Relaxed structures from a DFT study of Ga on W's site at the coherent twin boundary on (112) in W (Im-3m)

They can include metastable forms and reference structures, such as a clean host or a free molecule. Learned potentials proposed many of the starting structures, and made any amorphous part.

A guest at one site (GaW167), relaxed in r2SCAN with the slip held:
168
Lattice="0 -8.9631 0 8.2331 4.4815 0 0 0 36.4246" pbc="T T T"
W 0.913 -6.722 1.213
W 3.66 -6.722 1.215
W 0.914 -2.241 1.215
W 3.658 -2.241 1.215
W 6.403 -2.241 1.215
W 6.403 2.241 1.216
W 0.003 -4.481 2.511
W 2.748 -4.482 2.508
W 5.491 -4.479 2.508
W 0.003 -0.001 2.511
W 2.748 0 2.508
W 5.491 -0.002 2.508
W 1.836 -6.722 3.802
W 1.836 -2.241 3.808
W 4.579 -2.241 3.807
W 7.323 -2.241 3.8
W 4.579 2.241 3.813
W 7.322 2.241 3.803
W 0.925 -4.477 5.085
W 3.672 -4.484 5.089
W 6.415 -4.48 5.095
W 0.925 -0.004 5.085
W 3.672 0.002 5.089
W 6.415 -0.001 5.095
W 0.008 -6.722 6.382
W 2.735 -6.722 6.391
W 2.742 -2.241 6.393
W 5.484 -2.241 6.389
W 5.5 2.241 6.395
W 8.232 2.241 6.393
W 1.836 -4.477 7.654
W 4.577 -4.488 7.653
W 7.332 -4.465 7.669
W 1.836 -0.004 7.654
W 4.577 0.006 7.653
W 7.332 -0.017 7.669
Ga 0.865 -6.722 9.022
W 3.659 -6.722 9.022
W 0.896 -2.241 9.022
W 3.666 -2.241 9.022
W 6.33 -2.241 9.022
W 6.396 2.241 9.022
W 1.836 -4.477 10.39
W 4.577 -4.488 10.392
W 7.332 -4.465 10.375
W 1.836 -0.004 10.39
W 4.577 0.006 10.392
W 7.332 -0.017 10.375
W 5.5 2.241 11.649
W 0.008 -6.722 11.663
W 2.735 -6.722 11.654
W 2.742 -2.241 11.651
W 5.484 -2.241 11.656
W 8.232 2.241 11.652
W 6.415 -4.48 12.95
W 6.415 -0.001 12.95
W 0.925 -4.477 12.96
W 3.672 -4.484 12.956
W 0.925 -0.004 12.96
W 3.672 0.002 12.956
W 1.836 -6.722 14.242
W 1.836 -2.241 14.237
W 4.579 -2.241 14.238
W 7.323 -2.241 14.244
W 4.579 2.241 14.232
W 7.322 2.241 14.242
W 0.003 -4.481 15.534
W 2.748 -4.482 15.537
W 5.491 -4.479 15.536
W 0.003 -0.001 15.534
W 2.748 0 15.537
W 5.491 -0.002 15.536
W 0.913 -6.722 16.831
W 3.66 -6.722 16.829
W 0.914 -2.241 16.83
W 3.658 -2.241 16.83
W 6.403 -2.241 16.83
W 6.403 2.241 16.829
W 1.827 -4.482 18.125
W 4.572 -4.481 18.126
W 7.316 -4.482 18.127
W 1.827 0 18.125
W 4.572 0 18.126
W 7.316 0.001 18.127
W 2.741 -6.722 19.421
W 2.74 -2.241 19.421
W 5.485 -2.241 19.42
W 8.229 -2.241 19.421
W 5.485 2.241 19.422
W 8.23 2.241 19.421
W 0.909 -4.481 20.717
W 3.654 -4.482 20.716
W 6.399 -4.482 20.717
W 0.909 0 20.717
W 3.654 0 20.716
W 6.399 0.001 20.717
W 1.822 -6.722 22.013
W 1.822 -2.241 22.013
W 4.567 -2.241 22.012
W 7.311 -2.241 22.013
W 4.566 2.241 22.012
W 7.311 2.241 22.013
W 2.734 -4.482 23.3
W 5.478 -4.482 23.3
W 8.223 -4.481 23.3
W 2.734 0 23.3
W 5.478 0 23.3
W 8.223 0 23.3
W 0.918 -6.722 24.6
W 3.662 -6.722 24.601
W 0.918 -2.241 24.6
W 3.662 -2.241 24.6
W 6.407 -2.241 24.6
W 6.407 2.241 24.6
W 1.828 -4.481 25.865
W 4.572 -4.482 25.864
W 7.317 -4.482 25.864
W 1.828 0 25.865
W 4.572 0 25.864
W 7.317 0 25.864
W 0.023 -6.722 27.235
W 2.769 -6.722 27.235
W 0.023 -2.241 27.235
W 2.768 -2.241 27.235
W 5.513 -2.241 27.235
W 5.512 2.241 27.235
W 1.828 -4.481 28.605
W 4.572 -4.482 28.606
W 7.317 -4.482 28.605
W 1.828 0 28.605
W 4.572 0 28.606
W 7.317 0 28.605
W 0.918 -6.722 29.869
W 3.662 -6.722 29.869
W 0.918 -2.241 29.87
W 3.662 -2.241 29.869
W 6.407 -2.241 29.869
W 6.407 2.241 29.869
W 2.734 -4.482 31.17
W 5.478 -4.482 31.169
W 8.223 -4.481 31.169
W 2.734 0 31.17
W 5.478 0 31.169
W 8.223 0 31.169
W 1.822 -6.722 32.456
W 1.822 -2.241 32.456
W 4.567 -2.241 32.457
W 7.311 -2.241 32.456
W 4.566 2.241 32.457
W 7.311 2.241 32.456
W 0.909 -4.481 33.752
W 3.654 -4.482 33.753
W 6.399 -4.482 33.752
W 0.909 0 33.752
W 3.654 0 33.753
W 6.399 0.001 33.752
W 2.741 -6.722 35.048
W 2.74 -2.241 35.048
W 5.485 -2.241 35.049
W 8.229 -2.241 35.049
W 5.485 2.241 35.047
W 8.23 2.241 35.049
W 1.827 -4.482 36.344
W 4.572 -4.481 36.343
W 7.316 -4.482 36.343
W 1.827 0 36.344
W 4.572 0 36.343
W 7.316 0.001 36.343

A guest at one site (GaW167), relaxed in r2SCAN with the slip held:
168
Lattice="0 -8.9631 0 8.2331 4.4815 0 0 0 36.4246" pbc="T T T"
W 0.915 -6.721 1.217
W 3.66 -6.723 1.217
W 0.915 -2.242 1.217
W 3.66 -2.24 1.217
W 6.406 -2.243 1.217
W 6.406 2.243 1.217
W 0.001 -4.482 2.509
W 2.749 -4.482 2.515
W 5.492 -4.482 2.513
W 0.006 0 2.511
W 2.748 0 2.507
W 5.485 0 2.524
W 1.839 -6.717 3.806
W 1.839 -2.246 3.806
W 4.586 -2.234 3.806
W 7.324 -2.238 3.805
W 4.586 2.234 3.806
W 7.324 2.238 3.805
W 0.919 -4.482 5.093
W 3.677 -4.482 5.09
W 6.408 -4.482 5.094
W 0.915 0 5.072
W 3.648 0 5.131
W 6.434 0 5.1
W 0.015 -6.753 6.408
W 2.756 -6.701 6.385
W 2.756 -2.262 6.385
W 0.015 -2.21 6.408
W 5.494 -2.238 6.389
W 5.494 2.238 6.389
W 1.838 -4.482 7.639
Ga 1.847 0 7.629
W 4.601 -4.482 7.663
W 7.295 -4.482 7.658
W 4.626 0 7.658
W 7.334 0 7.661
W 0.892 -6.714 9.032
W 3.645 -6.732 8.999
W 0.892 -2.25 9.032
W 3.645 -2.231 8.999
W 6.392 -2.241 9.035
W 6.392 2.241 9.035
W 1.827 0 10.332
W 1.826 -4.482 10.38
W 4.565 -4.482 10.385
W 7.318 -4.482 10.403
W 4.582 0 10.392
W 7.324 0 10.395
W 8.231 -2.241 11.649
W 8.231 2.241 11.649
W 2.742 -6.725 11.653
W 2.742 -2.238 11.653
W 5.484 -2.241 11.655
W 5.484 2.241 11.655
W 0.924 -4.482 12.949
W 3.662 -4.482 12.944
W 0.923 0 12.936
W 3.661 0 12.939
W 6.408 -4.482 12.954
W 6.412 0 12.955
W 1.836 -6.723 14.236
W 1.836 -2.24 14.236
W 4.579 -2.24 14.238
W 7.325 -2.242 14.238
W 4.579 2.24 14.238
W 7.325 2.242 14.238
W 0.004 -4.482 15.535
W 2.747 -4.482 15.532
W 5.49 -4.482 15.533
W 0.004 0 15.534
W 2.745 0 15.532
W 5.49 0 15.531
W 0.916 -6.723 16.829
W 3.66 -6.723 16.829
W 0.916 -2.241 16.829
W 3.66 -2.24 16.829
W 6.406 -2.241 16.83
W 6.406 2.241 16.83
W 1.831 -4.482 18.125
W 4.574 -4.482 18.124
W 7.319 -4.482 18.123
W 1.831 0 18.124
W 4.575 0 18.124
W 7.318 0 18.124
W 0 -6.722 19.42
W 2.745 -6.722 19.42
W 0 -2.241 19.42
W 2.745 -2.241 19.42
W 5.489 -2.241 19.42
W 5.489 2.241 19.42
W 0.913 -4.482 20.715
W 3.657 -4.482 20.716
W 6.401 -4.482 20.716
W 0.913 0 20.715
W 3.657 0 20.716
W 6.402 0 20.716
W 1.825 -6.722 22.012
W 1.825 -2.241 22.012
W 4.569 -2.241 22.012
W 7.314 -2.241 22.012
W 4.569 2.241 22.012
W 7.314 2.241 22.012
W 2.736 -4.482 23.299
W 5.481 -4.482 23.299
W 8.226 -4.482 23.3
W 2.736 0 23.299
W 5.481 0 23.299
W 8.225 0 23.3
W 0.919 -6.722 24.6
W 3.663 -6.722 24.6
W 0.919 -2.241 24.6
W 3.663 -2.241 24.6
W 6.407 -2.241 24.6
W 6.407 2.241 24.6
W 1.828 -4.482 25.865
W 4.572 -4.482 25.865
W 7.315 -4.482 25.864
W 1.827 0 25.865
W 4.571 0 25.865
W 7.316 0 25.865
W 0.016 -6.723 27.235
W 2.76 -6.722 27.235
W 0.016 -2.24 27.235
W 2.76 -2.241 27.235
W 5.506 -2.24 27.236
W 5.506 2.24 27.236
W 1.821 -4.482 28.607
W 4.566 -4.482 28.606
W 7.311 -4.482 28.605
W 1.821 0 28.607
W 4.566 0 28.606
W 7.311 0 28.607
W 0.914 -6.722 29.871
W 3.657 -6.722 29.87
W 0.914 -2.241 29.871
W 3.657 -2.241 29.87
W 6.401 -2.24 29.87
W 6.401 2.24 29.87
W 2.731 -4.482 31.171
W 5.475 -4.482 31.171
W 8.219 -4.482 31.172
W 2.731 0 31.171
W 5.474 0 31.171
W 8.219 0 31.171
W 1.819 -6.722 32.458
W 1.819 -2.241 32.458
W 4.564 -2.241 32.459
W 7.309 -2.24 32.458
W 4.564 2.241 32.459
W 7.309 2.24 32.458
W 0.908 -4.482 33.756
W 3.651 -4.482 33.755
W 6.397 -4.482 33.756
W 0.908 0 33.755
W 3.651 0 33.756
W 6.397 0 33.755
W 8.229 -2.24 35.049
W 8.229 2.24 35.049
W 2.74 -6.723 35.052
W 2.74 -2.24 35.052
W 5.484 -2.241 35.05
W 5.484 2.241 35.05
W 1.828 -4.482 36.346
W 4.571 -4.482 36.348
W 7.316 -4.482 36.346
W 1.827 0 36.35
W 4.574 0 36.347
W 7.314 0 36.348

A guest at one site (GaW167), relaxed in r2SCAN with the slip held:
168
Lattice="0 -8.9631 0 8.2331 4.4815 0 0 0 36.4246" pbc="T T T"
W 0.92 -6.722 1.207
W 3.655 -6.722 1.222
W 0.918 -2.241 1.216
W 3.662 -2.241 1.217
W 6.407 -2.241 1.219
W 6.404 2.241 1.213
W 0.006 -4.476 2.505
W 2.754 -4.487 2.504
W 5.489 -4.486 2.505
W 0.006 -0.006 2.505
W 2.754 0.005 2.504
W 5.489 0.004 2.505
W 1.821 -6.722 3.825
W 1.839 -2.241 3.802
W 4.573 -2.241 3.806
W 7.317 -2.241 3.774
W 4.598 2.241 3.811
W 7.314 2.241 3.802
W 0.931 -4.455 5.073
W 3.668 -4.484 5.087
W 6.428 -4.456 5.107
W 0.931 -0.026 5.073
W 3.668 0.002 5.087
W 6.428 -0.026 5.107
Ga 0.003 -6.722 6.385
W 2.772 -6.722 6.379
W 2.738 -2.241 6.398
W 5.455 -2.241 6.389
W 5.481 2.241 6.391
W 8.224 2.241 6.385
W 1.804 -4.507 7.63
W 1.804 0.025 7.63
W 4.571 -4.48 7.659
W 7.301 -4.501 7.671
W 4.571 -0.001 7.659
W 7.301 0.02 7.671
W 0.912 -6.722 9.025
W 3.647 -6.722 9.024
W 0.907 -2.241 9.024
W 3.628 -2.241 9.015
W 6.381 -2.241 9.01
W 6.39 2.241 9.019
W 1.841 -4.483 10.384
W 4.583 -4.483 10.392
W 7.33 -4.481 10.394
W 1.841 0.002 10.384
W 4.583 0.002 10.392
W 7.33 0 10.394
W 0 -2.241 11.648
W 5.493 -2.241 11.646
W 0 -6.722 11.651
W 2.744 -6.722 11.654
W 2.744 -2.241 11.656
W 5.49 2.241 11.659
W 0.928 -4.482 12.953
W 3.672 -4.48 12.952
W 6.417 -4.48 12.953
W 0.928 0.001 12.953
W 3.672 -0.002 12.952
W 6.417 -0.001 12.953
W 1.836 -6.722 14.239
W 1.836 -2.241 14.24
W 4.581 -2.241 14.24
W 7.326 -2.241 14.24
W 4.58 2.241 14.242
W 7.327 2.241 14.24
W 0.004 -4.482 15.537
W 2.748 -4.481 15.537
W 5.492 -4.481 15.536
W 0.004 0 15.537
W 2.748 0 15.537
W 5.492 0 15.536
W 0.916 -6.722 16.831
W 3.66 -6.722 16.832
W 0.915 -2.241 16.832
W 3.66 -2.241 16.831
W 6.404 -2.241 16.831
W 6.404 2.241 16.832
W 1.829 -4.482 18.127
W 4.573 -4.482 18.127
W 7.317 -4.481 18.126
W 1.829 0 18.127
W 4.573 0 18.127
W 7.317 0 18.126
W 2.741 -6.722 19.422
W 2.741 -2.241 19.422
W 5.485 -2.241 19.422
W 8.23 -2.241 19.422
W 5.486 2.241 19.422
W 8.23 2.241 19.422
W 0.909 -4.482 20.717
W 3.654 -4.482 20.718
W 6.398 -4.482 20.718
W 0.909 0 20.717
W 3.654 0 20.718
W 6.398 0 20.718
W 1.821 -6.722 22.014
W 1.821 -2.241 22.013
W 4.566 -2.241 22.014
W 7.31 -2.241 22.014
W 4.565 2.241 22.014
W 7.31 2.241 22.014
W 2.733 -4.482 23.3
W 5.477 -4.481 23.301
W 8.221 -4.482 23.301
W 2.733 0 23.3
W 5.477 0 23.301
W 8.221 0 23.301
W 0.915 -6.722 24.601
W 3.659 -6.722 24.601
W 0.915 -2.241 24.601
W 3.659 -2.241 24.601
W 6.403 -2.241 24.601
W 6.403 2.241 24.601
W 1.824 -4.481 25.866
W 4.568 -4.482 25.866
W 7.312 -4.481 25.865
W 1.824 0 25.866
W 4.568 0 25.866
W 7.312 0 25.865
W 0.014 -6.722 27.235
W 2.759 -6.722 27.236
W 0.015 -2.241 27.237
W 2.759 -2.241 27.235
W 5.504 -2.241 27.237
W 5.504 2.241 27.237
W 1.826 -4.482 28.605
W 4.572 -4.482 28.606
W 7.315 -4.482 28.606
W 1.826 0 28.605
W 4.572 0 28.606
W 7.315 0 28.606
W 0.919 -6.722 29.87
W 3.662 -6.722 29.87
W 0.918 -2.241 29.87
W 3.662 -2.241 29.87
W 6.407 -2.241 29.87
W 6.406 2.241 29.87
W 2.737 -4.481 31.17
W 5.481 -4.482 31.169
W 8.225 -4.482 31.169
W 2.737 0 31.17
W 5.481 0.001 31.169
W 8.225 0.001 31.169
W 1.824 -6.722 32.457
W 1.824 -2.241 32.457
W 4.57 -2.241 32.458
W 7.314 -2.241 32.456
W 4.57 2.241 32.457
W 7.314 2.241 32.458
W 0.915 -4.482 33.754
W 3.658 -4.481 33.753
W 6.403 -4.482 33.752
W 0.915 0.001 33.754
W 3.658 0 33.753
W 6.403 0.001 33.752
W 0.002 -2.241 35.049
W 2.745 -2.241 35.05
W 5.49 -2.241 35.049
W 2.748 -6.722 35.051
W 8.232 -2.241 35.052
W 5.489 2.241 35.051
W 1.833 -4.483 36.344
W 4.579 -4.479 36.344
W 7.321 -4.482 36.345
W 1.833 0.001 36.344
W 4.579 -0.003 36.344
W 7.321 0 36.345

A guest at one site (GaW167), relaxed in r2SCAN with the slip held:
168
Lattice="0 -8.9631 0 8.2331 4.4815 0 0 0 36.4246" pbc="T T T"
Ga 0.917 -6.722 1.212
W 3.69 -6.722 1.211
W 0.916 -2.241 1.212
W 3.669 -2.241 1.216
W 6.379 -2.241 1.212
W 6.396 2.241 1.205
W 2.732 -4.505 2.492
W 5.495 -4.481 2.509
W 2.732 0.024 2.492
W 5.495 -0.001 2.509
W 8.226 0.027 2.515
W 8.226 4.454 2.515
W 1.842 -6.722 3.824
W 1.844 -2.241 3.802
W 4.563 -2.241 3.793
W 7.342 -2.241 3.776
W 4.586 2.241 3.802
W 7.323 2.241 3.799
W 0.923 -4.478 5.087
W 3.671 -4.477 5.088
W 6.409 -4.477 5.09
W 0.923 -0.004 5.087
W 3.671 -0.004 5.088
W 6.409 -0.004 5.09
W 2.739 -6.722 6.383
W 2.744 -2.241 6.385
W 5.494 -2.241 6.375
W 8.227 -2.241 6.39
W 5.486 2.241 6.38
W 8.231 2.241 6.381
W 1.833 -4.481 7.647
W 4.574 -4.484 7.647
W 7.32 -4.482 7.65
W 1.833 -0.001 7.647
W 4.574 0.002 7.647
W 7.32 0 7.65
W 0.902 -6.722 9.018
W 3.647 -6.722 9.014
W 0.903 -2.241 9.02
W 3.647 -2.241 9.017
W 6.39 -2.241 9.017
W 6.392 2.241 9.018
W 1.836 -4.481 10.39
W 4.582 -4.481 10.39
W 7.325 -4.48 10.39
W 1.836 -0.001 10.39
W 4.582 0 10.39
W 7.325 -0.001 10.39
W 0 -6.722 11.654
W 2.744 -6.722 11.653
W 2.744 -2.241 11.654
W 5.488 -2.241 11.653
W 5.488 2.241 11.652
W 8.232 2.241 11.653
W 0.926 -4.482 12.954
W 3.671 -4.482 12.954
W 6.415 -4.481 12.955
W 0.926 0 12.954
W 3.671 0 12.954
W 6.415 0 12.955
W 1.837 -6.722 14.241
W 1.837 -2.241 14.241
W 4.581 -2.241 14.241
W 7.325 -2.241 14.241
W 4.581 2.241 14.241
W 7.325 2.241 14.241
W 0.004 -4.482 15.538
W 2.748 -4.481 15.537
W 5.493 -4.481 15.538
W 0.004 0 15.538
W 2.748 0 15.537
W 5.493 0 15.538
W 0.917 -6.722 16.832
W 3.66 -6.722 16.833
W 0.916 -2.241 16.832
W 3.66 -2.241 16.833
W 6.405 -2.241 16.833
W 6.405 2.241 16.832
W 1.83 -4.482 18.128
W 4.574 -4.482 18.128
W 7.319 -4.481 18.128
W 1.83 0 18.128
W 4.574 0 18.128
W 7.319 0 18.128
W 2.743 -6.722 19.423
W 2.743 -2.241 19.423
W 5.487 -2.241 19.423
W 8.231 -2.241 19.423
W 5.487 2.241 19.423
W 8.232 2.241 19.423
W 0.911 -4.481 20.719
W 3.655 -4.481 20.718
W 6.399 -4.482 20.718
W 0.911 0 20.719
W 3.655 0 20.718
W 6.399 0 20.718
W 1.823 -6.722 22.015
W 1.823 -2.241 22.015
W 4.567 -2.241 22.015
W 7.311 -2.241 22.015
W 4.567 2.241 22.015
W 7.311 2.241 22.015
W 2.733 -4.482 23.302
W 5.478 -4.482 23.301
W 8.222 -4.481 23.301
W 2.733 0 23.302
W 5.478 0 23.301
W 8.222 0 23.301
W 0.915 -6.722 24.602
W 3.659 -6.722 24.601
W 0.915 -2.241 24.602
W 3.66 -2.241 24.602
W 6.404 -2.241 24.602
W 6.404 2.241 24.602
W 1.823 -4.482 25.866
W 4.567 -4.482 25.865
W 7.311 -4.482 25.866
W 1.823 0 25.866
W 4.567 0 25.865
W 7.311 0 25.866
W 0.013 -6.722 27.239
W 2.756 -6.722 27.237
W 0.012 -2.241 27.238
W 2.757 -2.241 27.238
W 5.502 -2.241 27.238
W 5.5 2.241 27.236
W 1.824 -4.481 28.609
W 4.569 -4.482 28.606
W 7.314 -4.483 28.607
W 1.824 0 28.609
W 4.569 0 28.606
W 7.314 0.001 28.607
W 0.914 -6.722 29.874
W 3.663 -6.722 29.873
W 0.917 -2.241 29.873
W 3.66 -2.241 29.872
W 6.404 -2.241 29.873
W 6.404 2.241 29.875
W 2.736 -4.483 31.172
W 5.481 -4.479 31.172
W 8.224 -4.482 31.173
W 2.736 0.001 31.172
W 5.481 -0.003 31.172
W 8.224 0 31.173
W 1.826 -6.722 32.454
W 1.825 -2.241 32.462
W 4.567 -2.241 32.463
W 7.314 -2.241 32.462
W 4.561 2.241 32.469
W 7.311 2.241 32.459
W 0.914 -4.477 33.754
W 3.661 -4.486 33.751
W 6.398 -4.486 33.753
W 0.914 -0.005 33.754
W 3.661 0.005 33.751
W 6.398 0.004 33.753
W 5.481 -2.241 35.048
W 8.226 -2.241 35.026
W 8.224 2.241 35.047
W 2.725 -6.722 35.076
W 2.744 -2.241 35.051
W 5.506 2.241 35.056
W 1.841 -4.455 36.331
W 4.573 -4.482 36.338
W 1.841 -0.026 36.331
W 4.573 0.001 36.338
W 7.336 -4.457 36.357
W 7.336 -0.024 36.357

A guest at one site (GaW167), relaxed in r2SCAN with the slip held:
168
Lattice="0 -8.9631 0 8.2331 4.4815 0 0 0 36.4246" pbc="T T T"
W 0.904 -6.695 1.221
W 3.643 -6.746 1.196
W 0.904 -2.268 1.221
W 3.643 -2.217 1.196
W 6.406 -2.241 1.213
W 6.406 2.241 1.213
W 0.003 -4.482 2.503
W 2.756 -4.482 2.504
W 5.476 -4.482 2.497
W 0.021 0 2.477
W 2.752 0 2.527
W 5.498 0 2.504
W 1.834 -6.719 3.8
W 1.834 -2.244 3.8
W 4.582 -2.244 3.801
W 7.319 -2.245 3.802
W 4.582 2.244 3.801
W 7.319 2.245 3.802
W 0.924 -4.482 5.082
W 3.67 -4.482 5.086
W 6.419 -4.482 5.076
W 0.92 0 5.089
W 3.67 0 5.081
W 6.414 0 5.081
W 2.741 -6.723 6.383
W 2.741 -2.24 6.383
W 5.484 -2.239 6.386
W 8.229 -2.241 6.385
W 5.484 2.239 6.386
W 8.229 2.241 6.385
W 1.834 -4.482 7.648
W 4.579 -4.482 7.646
W 7.321 -4.482 7.648
W 1.837 0 7.642
W 4.577 0 7.649
W 7.323 0 7.649
W 0.903 -6.723 9.019
W 3.648 -6.722 9.021
W 0.903 -2.24 9.019
W 3.648 -2.242 9.021
W 6.392 -2.241 9.019
W 6.392 2.241 9.019
W 1.838 -4.482 10.391
W 4.582 -4.482 10.39
W 7.326 -4.482 10.391
W 1.838 0 10.389
W 4.583 0 10.391
W 7.328 0 10.39
W 0.001 -6.722 11.654
W 2.745 -6.723 11.654
W 0.001 -2.241 11.654
W 2.745 -2.24 11.654
W 5.49 -2.241 11.655
W 5.49 2.241 11.655
W 0.927 -4.482 12.955
W 3.671 -4.482 12.955
W 6.416 -4.482 12.955
W 0.927 0 12.955
W 3.672 0 12.955
W 6.416 0 12.955
W 1.837 -6.722 14.242
W 1.837 -2.241 14.242
W 4.582 -2.241 14.242
W 7.326 -2.241 14.242
W 4.582 2.241 14.242
W 7.326 2.241 14.242
W 0.005 -4.482 15.538
W 2.749 -4.482 15.539
W 5.493 -4.482 15.538
W 0.005 0 15.538
W 2.749 0 15.538
W 5.493 0 15.538
W 0.917 -6.722 16.833
W 3.661 -6.722 16.833
W 0.917 -2.241 16.833
W 3.661 -2.241 16.833
W 6.405 -2.241 16.833
W 6.405 2.241 16.833
W 1.83 -4.482 18.128
W 4.574 -4.482 18.128
W 7.318 -4.482 18.129
W 1.83 0 18.128
W 4.574 0 18.128
W 7.318 0 18.129
W 2.743 -6.722 19.424
W 2.743 -2.241 19.424
W 5.487 -2.241 19.424
W 8.231 -2.241 19.424
W 5.487 2.241 19.424
W 8.231 2.241 19.424
W 0.91 -4.482 20.718
W 3.654 -4.482 20.719
W 6.399 -4.482 20.719
W 0.91 0 20.719
W 3.654 0 20.719
W 6.399 0 20.718
W 1.822 -6.722 22.015
W 1.822 -2.241 22.015
W 4.566 -2.241 22.015
W 7.31 -2.241 22.015
W 4.566 2.241 22.015
W 7.31 2.241 22.015
W 2.732 -4.482 23.302
W 5.476 -4.482 23.302
W 8.221 -4.482 23.302
W 2.732 0 23.302
W 5.476 0 23.302
W 8.221 0 23.302
W 0.914 -6.723 24.603
W 3.658 -6.722 24.603
W 0.914 -2.24 24.603
W 3.658 -2.241 24.603
W 6.402 -2.24 24.602
W 6.402 2.24 24.602
W 1.821 -4.482 25.866
W 4.564 -4.482 25.867
W 7.309 -4.482 25.866
W 1.821 0 25.868
W 4.566 0 25.866
W 7.31 0 25.867
W 0.012 -6.722 27.236
W 2.756 -6.723 27.238
W 0.012 -2.242 27.236
W 2.756 -2.24 27.238
W 5.501 -2.241 27.238
W 5.501 2.241 27.238
W 1.825 -4.482 28.609
W 4.569 -4.482 28.608
W 7.315 -4.482 28.608
W 1.822 0 28.615
W 4.571 0 28.609
W 7.313 0 28.611
W 0.918 -6.723 29.874
W 3.663 -6.723 29.872
W 0.918 -2.24 29.874
W 3.663 -2.24 29.872
W 6.408 -2.243 29.871
W 6.408 2.243 29.871
W 2.735 -4.482 31.175
W 5.479 -4.482 31.176
W 8.222 -4.482 31.176
W 2.739 0 31.168
W 5.473 0 31.181
W 8.223 0 31.171
W 1.826 -6.719 32.457
W 1.826 -2.244 32.457
W 4.573 -2.237 32.455
W 7.31 -2.237 32.456
W 4.573 2.237 32.455
W 7.31 2.237 32.456
W 0.907 0 33.73
W 0.904 -4.482 33.753
W 3.657 -4.482 33.754
W 6.394 -4.482 33.753
W 3.638 0 33.78
W 6.417 0 33.76
W 2.755 -6.695 35.036
W 2.755 -2.268 35.036
W 5.486 -2.24 35.044
W 5.486 2.24 35.044
W 0.016 -6.746 35.061
W 0.016 -2.217 35.061
W 1.83 -4.482 36.341
W 4.582 -4.482 36.346
W 7.291 -4.482 36.342
Ga 1.83 0 36.341
W 4.601 0 36.34
W 7.31 0 36.336
